Relaxed structures from a DFT study of interstitial C at the coincidence interface of tetragonal MoSi2(110) with Ti-terminated TiN(111)

They can include metastable forms and reference structures, such as a clean host or a free molecule. Learned potentials proposed many of the starting structures, and made any amorphous part.

A slab (CMo24N27Si48Ti36, net moment 2.8 μB), relaxed in r2SCAN with the first 30 atoms held:
136
Lattice="9.0347 0 0 4.4959 7.8367 0 0 0 33.79" pbc="T T F"
N 1.582 0.814 12.535
N 4.575 0.823 12.461
N 7.62 0.825 12.458
N 3.077 3.426 12.525
N 6.094 3.425 12.522
N 9.102 3.429 12.535
N 4.577 6.044 12.522
N 7.598 6.045 12.522
N 10.599 6.021 12.461
Ti 10.594 7.78 13.434
Ti 4.599 2.537 13.63
Ti 3.063 5.188 13.63
Ti 7.581 2.528 13.669
Ti 6.103 5.179 13.734
Ti 9.111 5.2 13.676
Ti 4.539 7.78 13.669
Ti 7.618 7.778 13.676
Ti 1.567 2.552 13.761
Si 3.794 1.313 15.881
Si 8.425 1.291 15.889
Si 6.064 2.585 15.906
Si 10.635 5.1 15.881
Si 3.833 6.436 15.906
Si 8.305 6.454 15.917
Mo 3.84 3.868 16.049
Mo 8.342 3.867 16.03
Mo 6.08 7.774 16.03
Mo 10.596 7.781 15.954
Si 1.594 2.567 16.229
Si 6.069 5.159 16.208
C 1.585 0.817 5.314
Ti 1.58 2.464 6.414
Ti 4.66 7.829 6.416
Ti 7.504 7.831 6.415
Ti 4.606 2.571 6.514
Ti 7.586 2.572 6.514
Ti 3.091 5.164 6.514
Ti 6.09 5.154 6.513
Ti 9.088 5.164 6.514
Ti 10.598 7.795 6.514
N 3.083 1.688 7.619
N 6.098 1.69 7.614
N 9.113 1.688 7.618
N 4.587 4.3 7.619
N 7.596 4.301 7.62
N 10.607 4.313 7.593
N 6.084 6.914 7.618
N 9.106 6.903 7.591
N 12.095 6.905 7.589
Ti 4.597 0.803 8.8
Ti 7.604 0.804 8.801
Ti 3.071 3.441 8.818
Ti 6.093 3.43 8.837
Ti 9.114 3.442 8.823
Ti 4.566 6.045 8.816
Ti 7.605 6.045 8.816
Ti 10.604 6.039 8.812
Ti 1.583 0.819 8.856
N 10.598 7.783 10.043
N 1.576 2.559 10.075
N 4.576 2.562 10.064
N 7.615 2.563 10.066
N 3.08 5.159 10.065
N 6.091 5.177 10.084
N 9.095 5.159 10.066
N 4.583 7.786 10.068
N 7.578 7.785 10.067
Ti 3.089 1.689 11.312
Ti 6.101 1.705 11.274
Ti 9.102 1.686 11.319
Ti 4.594 4.306 11.337
Ti 10.609 4.296 11.31
Ti 6.08 6.903 11.347
Ti 9.072 6.902 11.266
Ti 12.125 6.908 11.265
Ti 7.589 4.3 11.351
Si 2.71 0.594 18.234
Si 7.218 0.592 18.182
Mo 4.968 1.898 18.226
Si 7.223 3.21 18.235
Si 9.472 4.518 18.234
Mo 11.727 5.827 18.225
Si 4.952 7.131 18.235
Si 9.48 7.135 18.187
Mo 9.467 1.895 18.269
Si 2.727 3.224 18.305
Si 4.937 4.504 18.296
Mo 7.229 5.831 18.265
Si 3.853 1.252 20.504
Si 8.356 1.251 20.52
Si 1.559 2.548 20.525
Si 6.083 2.544 20.502
Mo 3.83 3.863 20.518
Mo 8.347 3.863 20.509
Si 6.101 5.178 20.525
Si 10.611 5.182 20.504
Si 3.807 6.473 20.502
Si 8.338 6.474 20.518
Mo 6.078 7.781 20.509
Mo 10.595 7.782 20.498
Si 2.702 0.592 22.775
Si 7.215 0.591 22.772
Mo 4.964 1.905 22.767
Mo 9.48 1.902 22.77
Si 2.709 3.213 22.782
Si 7.228 3.214 22.774
Si 4.951 4.512 22.783
Si 9.467 4.511 22.775
Mo 7.215 5.823 22.77
Mo 11.731 5.821 22.767
Si 4.958 7.133 22.774
Si 9.48 7.135 22.771
Mo 3.83 3.862 25.018
Mo 8.348 3.862 25.016
Mo 6.078 7.781 25.016
Mo 10.595 7.781 25.016
Si 3.854 1.259 25.056
Si 8.37 1.259 25.058
Si 1.558 2.546 25.059
Si 6.076 2.546 25.057
Si 6.103 5.178 25.059
Si 10.619 5.178 25.056
Si 3.806 6.465 25.057
Si 8.325 6.465 25.058
Mo 4.965 1.902 27.209
Mo 9.482 1.902 27.21
Mo 7.213 5.821 27.21
Mo 11.73 5.821 27.209
Si 2.682 0.58 27.292
Si 7.199 0.58 27.291
Si 2.731 3.225 27.293
Si 7.248 3.226 27.293
Si 4.929 4.499 27.293
Si 9.447 4.499 27.292
Si 4.979 7.144 27.292
Si 9.496 7.144 27.292

A slab (CMo24N27Si48Ti36, net moment 4 μB), relaxed in r2SCAN with the first 30 atoms held:
136
Lattice="9.0347 0 0 4.4959 7.8367 0 0 0 33.79" pbc="T T F"
N 1.582 0.814 12.535
N 4.575 0.823 12.461
N 7.62 0.825 12.458
N 3.077 3.426 12.525
N 6.094 3.425 12.522
N 9.102 3.429 12.535
N 4.577 6.044 12.522
N 7.598 6.045 12.522
N 10.599 6.021 12.461
Ti 10.594 7.78 13.434
Ti 4.599 2.537 13.63
Ti 3.063 5.188 13.63
Ti 7.581 2.528 13.669
Ti 6.103 5.179 13.734
Ti 9.111 5.2 13.676
Ti 4.539 7.78 13.669
Ti 7.618 7.778 13.676
Ti 1.567 2.552 13.761
Si 3.794 1.313 15.881
Si 8.425 1.291 15.889
Si 6.064 2.585 15.906
Si 10.635 5.1 15.881
Si 3.833 6.436 15.906
Si 8.305 6.454 15.917
Mo 3.84 3.868 16.049
Mo 8.342 3.867 16.03
Mo 6.08 7.774 16.03
Mo 10.596 7.781 15.954
Si 1.594 2.567 16.229
Si 6.069 5.159 16.208
C 3.089 1.68 5.29
Ti 3.087 0.036 6.441
Ti 1.658 2.513 6.438
Ti 4.51 2.517 6.441
Ti 7.601 2.548 6.505
Ti 3.081 5.174 6.515
Ti 6.076 5.178 6.507
Ti 9.109 5.176 6.506
Ti 4.576 7.779 6.514
Ti 10.604 7.78 6.512
N 6.097 1.678 7.597
N 9.112 1.678 7.602
N 4.575 4.306 7.605
N 7.596 4.3 7.595
N 10.617 4.303 7.602
N 6.072 6.917 7.606
N 9.103 6.917 7.599
N 12.108 6.912 7.596
N 3.084 1.689 7.772
Ti 1.566 0.806 8.841
Ti 4.61 0.807 8.819
Ti 7.608 0.813 8.801
Ti 3.081 3.449 8.836
Ti 6.081 3.424 8.792
Ti 9.114 3.423 8.799
Ti 4.576 6.043 8.818
Ti 10.606 6.041 8.801
Ti 7.588 6.053 8.793
N 1.571 2.559 10.081
N 4.584 2.567 10.072
N 7.61 2.567 10.061
N 3.077 5.159 10.075
N 6.091 5.171 10.08
N 9.095 5.158 10.06
N 4.586 7.787 10.076
N 7.575 7.781 10.072
N 10.597 7.782 10.053
Ti 3.087 1.688 11.317
Ti 6.103 1.71 11.272
Ti 9.102 1.689 11.324
Ti 4.599 4.305 11.336
Ti 7.588 4.3 11.341
Ti 10.604 4.299 11.317
Ti 9.071 6.896 11.272
Ti 12.121 6.907 11.262
Ti 6.083 6.902 11.352
Si 2.71 0.594 18.234
Si 7.218 0.592 18.182
Mo 4.967 1.898 18.226
Si 7.223 3.21 18.235
Si 9.472 4.518 18.234
Mo 11.726 5.827 18.226
Si 4.952 7.131 18.235
Si 9.48 7.135 18.187
Mo 9.467 1.895 18.269
Si 2.726 3.224 18.305
Si 4.937 4.504 18.296
Mo 7.229 5.831 18.266
Si 3.853 1.252 20.504
Si 8.356 1.251 20.52
Si 1.559 2.548 20.525
Si 6.083 2.544 20.502
Mo 3.83 3.863 20.519
Mo 8.347 3.863 20.509
Si 6.101 5.178 20.525
Si 10.611 5.182 20.504
Si 3.807 6.473 20.502
Si 8.338 6.474 20.518
Mo 6.078 7.781 20.509
Mo 10.595 7.782 20.499
Si 2.701 0.592 22.775
Si 7.215 0.591 22.772
Mo 4.964 1.905 22.767
Mo 9.48 1.902 22.77
Si 2.709 3.213 22.782
Si 7.228 3.214 22.774
Si 4.951 4.512 22.783
Si 9.466 4.511 22.775
Mo 7.215 5.823 22.77
Mo 11.73 5.821 22.767
Si 4.958 7.133 22.774
Si 9.479 7.135 22.771
Mo 3.83 3.862 25.018
Mo 8.347 3.862 25.016
Mo 6.078 7.781 25.016
Mo 10.595 7.78 25.016
Si 3.854 1.259 25.056
Si 8.37 1.259 25.058
Si 1.557 2.546 25.059
Si 6.076 2.546 25.057
Si 6.102 5.178 25.059
Si 10.619 5.178 25.056
Si 3.806 6.465 25.057
Si 8.325 6.465 25.058
Mo 4.965 1.902 27.209
Mo 9.482 1.902 27.21
Mo 7.213 5.821 27.21
Mo 11.73 5.821 27.209
Si 2.681 0.58 27.292
Si 7.199 0.58 27.292
Si 2.731 3.225 27.293
Si 7.248 3.225 27.293
Si 4.929 4.498 27.293
Si 9.446 4.498 27.292
Si 4.979 7.144 27.292
Si 9.496 7.144 27.292

A slab (CMo24N27Si48Ti36, net moment 5.3 μB), relaxed in r2SCAN with the first 30 atoms held:
136
Lattice="9.0347 0 0 4.4959 7.8367 0 0 0 33.79" pbc="T T F"
N 1.582 0.814 12.535
N 4.575 0.823 12.461
N 7.62 0.825 12.458
N 3.077 3.426 12.525
N 6.094 3.425 12.522
N 9.102 3.429 12.535
N 4.577 6.044 12.522
N 7.598 6.045 12.522
N 10.599 6.021 12.461
Ti 10.594 7.78 13.434
Ti 4.599 2.537 13.63
Ti 3.063 5.188 13.63
Ti 7.581 2.528 13.669
Ti 6.103 5.179 13.734
Ti 9.111 5.2 13.676
Ti 4.539 7.78 13.669
Ti 7.618 7.778 13.676
Ti 1.567 2.552 13.761
Si 3.794 1.313 15.881
Si 8.425 1.291 15.889
Si 6.064 2.585 15.906
Si 10.635 5.1 15.881
Si 3.833 6.436 15.906
Si 8.305 6.454 15.917
Mo 3.84 3.868 16.049
Mo 8.342 3.867 16.03
Mo 6.08 7.774 16.03
Mo 10.596 7.781 15.954
Si 1.594 2.567 16.229
Si 6.069 5.159 16.208
Ti 1.579 2.559 6.502
Ti 4.592 2.563 6.504
Ti 7.602 2.562 6.503
Ti 3.082 5.17 6.504
Ti 6.09 5.171 6.504
Ti 9.098 5.17 6.503
Ti 4.58 7.781 6.503
Ti 7.586 7.781 6.503
Ti 10.6 7.784 6.504
N 3.084 1.689 7.609
N 6.099 1.69 7.606
N 9.113 1.689 7.611
N 4.586 4.3 7.612
N 7.597 4.3 7.613
N 10.608 4.297 7.61
N 6.084 6.912 7.613
N 9.094 6.911 7.607
N 12.109 6.911 7.606
Ti 1.583 0.816 8.828
Ti 4.592 0.818 8.804
Ti 7.609 0.818 8.804
Ti 3.081 3.428 8.822
Ti 6.093 3.43 8.821
Ti 9.104 3.43 8.828
Ti 4.581 6.041 8.821
Ti 7.59 6.04 8.821
Ti 10.603 6.038 8.804
N 10.598 7.782 10.044
N 1.576 2.557 10.074
N 4.58 2.564 10.066
N 7.611 2.565 10.067
N 3.078 5.159 10.066
N 6.091 5.172 10.086
N 9.097 5.159 10.066
N 4.586 7.787 10.067
N 7.576 7.786 10.066
Ti 3.087 1.688 11.317
Ti 6.101 1.704 11.27
Ti 9.103 1.684 11.323
Ti 4.595 4.305 11.336
Ti 10.609 4.3 11.317
Ti 9.075 6.9 11.271
Ti 12.122 6.906 11.27
Ti 7.588 4.3 11.351
Ti 6.08 6.904 11.351
Si 2.711 0.593 18.235
Si 7.219 0.592 18.183
Mo 4.968 1.898 18.224
Si 7.223 3.209 18.236
Si 9.472 4.517 18.235
Mo 11.727 5.827 18.223
Si 4.953 7.131 18.236
Si 9.481 7.135 18.189
Mo 9.467 1.894 18.268
Si 2.727 3.223 18.306
Si 4.937 4.504 18.297
Mo 7.23 5.831 18.264
Si 3.853 1.252 20.507
Si 8.358 1.251 20.523
Si 1.561 2.547 20.527
Si 6.083 2.543 20.505
Mo 3.83 3.863 20.516
Mo 8.348 3.863 20.509
Si 6.101 5.177 20.525
Si 10.613 5.182 20.504
Si 3.809 6.474 20.501
Si 8.339 6.474 20.517
Mo 6.08 7.78 20.506
Mo 10.597 7.781 20.498
Si 2.703 0.592 22.78
Si 7.218 0.595 22.776
Mo 4.962 1.904 22.767
Mo 9.486 1.903 22.77
Si 2.711 3.215 22.787
Si 7.228 3.21 22.778
Si 4.948 4.51 22.784
Si 9.469 4.508 22.772
Mo 7.216 5.822 22.766
Mo 11.732 5.823 22.763
Si 4.964 7.136 22.776
Si 9.48 7.138 22.769
Mo 3.826 3.873 25.023
Mo 8.348 3.853 25.009
Si 6.094 5.165 25.04
Si 10.614 5.186 25.041
Si 3.818 6.48 25.039
Si 8.333 6.46 25.043
Mo 6.085 7.772 25.022
Mo 10.598 7.792 25.009
Si 3.848 1.255 25.07
Si 8.377 1.256 25.068
Si 1.567 2.552 25.073
Si 6.073 2.551 25.067
Mo 4.889 1.879 27.233
Mo 9.56 1.928 27.234
Mo 7.207 5.742 27.181
Mo 11.738 5.903 27.181
Si 7.19 0.658 27.277
Si 7.259 3.15 27.277
Si 9.44 4.537 27.287
Si 4.932 4.552 27.31
Si 4.979 7.092 27.31
Si 9.506 7.107 27.287
Si 2.715 0.32 27.37
Si 2.699 3.487 27.367
C 2.708 1.904 28.175

A slab (CMo24N27Si48Ti36, net moment 5.3 μB), relaxed in r2SCAN with the first 30 atoms held:
136
Lattice="9.0347 0 0 4.4959 7.8367 0 0 0 33.79" pbc="T T F"
N 1.582 0.814 12.535
N 4.575 0.823 12.461
N 7.62 0.825 12.458
N 3.077 3.426 12.525
N 6.094 3.425 12.522
N 9.102 3.429 12.535
N 4.577 6.044 12.522
N 7.598 6.045 12.522
N 10.599 6.021 12.461
Ti 10.594 7.78 13.434
Ti 4.599 2.537 13.63
Ti 3.063 5.188 13.63
Ti 7.581 2.528 13.669
Ti 6.103 5.179 13.734
Ti 9.111 5.2 13.676
Ti 4.539 7.78 13.669
Ti 7.618 7.778 13.676
Ti 1.567 2.552 13.761
Si 3.794 1.313 15.881
Si 8.425 1.291 15.889
Si 6.064 2.585 15.906
Si 10.635 5.1 15.881
Si 3.833 6.436 15.906
Si 8.305 6.454 15.917
Mo 3.84 3.868 16.049
Mo 8.342 3.867 16.03
Mo 6.08 7.774 16.03
Mo 10.596 7.781 15.954
Si 1.594 2.567 16.229
Si 6.069 5.159 16.208
Ti 1.579 2.559 6.502
Ti 4.592 2.563 6.504
Ti 7.603 2.562 6.503
Ti 3.082 5.17 6.504
Ti 6.09 5.171 6.504
Ti 9.098 5.17 6.503
Ti 4.579 7.782 6.503
Ti 7.586 7.781 6.503
Ti 10.6 7.784 6.504
N 3.084 1.689 7.609
N 6.099 1.69 7.606
N 9.113 1.69 7.61
N 4.586 4.3 7.612
N 7.597 4.3 7.613
N 10.608 4.297 7.609
N 6.084 6.913 7.613
N 9.094 6.911 7.607
N 12.109 6.911 7.606
Ti 1.583 0.816 8.827
Ti 4.592 0.818 8.804
Ti 7.609 0.818 8.804
Ti 3.081 3.429 8.822
Ti 6.093 3.43 8.821
Ti 9.104 3.43 8.827
Ti 4.581 6.041 8.821
Ti 7.59 6.04 8.821
Ti 10.603 6.038 8.804
N 10.598 7.782 10.044
N 1.576 2.557 10.074
N 4.58 2.565 10.066
N 7.611 2.565 10.067
N 3.078 5.159 10.066
N 6.091 5.172 10.086
N 9.097 5.159 10.066
N 4.586 7.787 10.067
N 7.576 7.786 10.066
Ti 3.087 1.688 11.317
Ti 6.101 1.704 11.27
Ti 9.103 1.684 11.323
Ti 4.595 4.305 11.336
Ti 10.609 4.3 11.317
Ti 9.075 6.9 11.271
Ti 12.122 6.906 11.27
Ti 7.588 4.3 11.351
Ti 6.08 6.905 11.351
Si 2.71 0.594 18.234
Si 7.218 0.593 18.183
Mo 4.967 1.899 18.224
Si 7.223 3.21 18.236
Si 9.471 4.518 18.235
Mo 11.726 5.827 18.224
Si 4.952 7.131 18.235
Si 9.479 7.136 18.188
Mo 9.466 1.895 18.267
Si 2.726 3.224 18.306
Si 4.937 4.505 18.297
Mo 7.229 5.832 18.264
Si 3.853 1.253 20.501
Si 8.356 1.254 20.522
Si 1.557 2.549 20.527
Si 6.085 2.546 20.502
Mo 3.83 3.864 20.518
Mo 8.347 3.864 20.506
Si 6.102 5.179 20.527
Si 10.608 5.182 20.505
Si 3.806 6.474 20.498
Si 8.337 6.474 20.52
Mo 6.078 7.782 20.504
Mo 10.595 7.783 20.498
Si 2.7 0.593 22.769
Si 7.219 0.592 22.773
Mo 4.966 1.907 22.763
Mo 9.481 1.901 22.764
Si 2.707 3.211 22.782
Si 7.241 3.223 22.788
Si 4.953 4.517 22.783
Si 9.453 4.505 22.788
Mo 7.213 5.827 22.764
Mo 11.728 5.821 22.763
Si 4.959 7.135 22.769
Si 9.475 7.136 22.772
Si 3.833 1.249 25.029
Si 6.063 2.541 25.027
Mo 3.83 3.864 25.013
Mo 8.347 3.864 25.034
Si 10.631 5.187 25.027
Si 3.827 6.479 25.029
Mo 6.078 7.782 24.996
Mo 10.595 7.782 25.011
Si 8.367 1.268 25.079
Si 1.553 2.553 25.08
Si 6.107 5.175 25.08
Si 8.327 6.46 25.079
Mo 4.905 1.87 27.186
Mo 9.463 1.938 27.243
Mo 7.232 5.79 27.244
Mo 11.789 5.858 27.186
Si 2.638 0.557 27.279
Si 7.19 0.561 27.318
Si 2.753 3.223 27.318
Si 4.907 4.504 27.319
Si 5.021 7.171 27.279
Si 9.504 7.167 27.318
Si 6.971 3.067 27.366
Si 9.723 4.661 27.364
C 8.347 3.865 28.141
